Relaxed crystal structures

Rb2NaInF6 (Fm-3m), relaxed in r2SCAN:
{"group": "Fm-3m", "cell": {"a": 8.658}, "sites": [["Rb", "8c", 0.25, 0.25, 0.25], ["Na", "4a", 0, 0, 0], ["In", "4b", 0.5, 0.5, 0.5], ["F", "24e", 0.2602, 0, 0]]}

InF3 (R-3c), relaxed in r2SCAN:
{"group": "R-3c", "cell": {"a": 5.296, "c": 14.603}, "sites": [["In", "6b", 0, 0, 0], ["F", "18e", 0.6331, 0, 0.25]]}

CdF2 (Fm-3m), relaxed in r2SCAN:
{"group": "Fm-3m", "cell": {"a": 5.389}, "sites": [["Cd", "4a", 0, 0, 0], ["F", "8c", 0.25, 0.25, 0.25]]}

NaTl2InF6 (Fm-3m), relaxed in r2SCAN:
{"group": "Fm-3m", "cell": {"a": 8.649}, "sites": [["Na", "4a", 0, 0, 0], ["Tl", "8c", 0.25, 0.25, 0.25], ["In", "4b", 0.5, 0.5, 0.5], ["F", "24e", 0.2598, 0, 0]]}
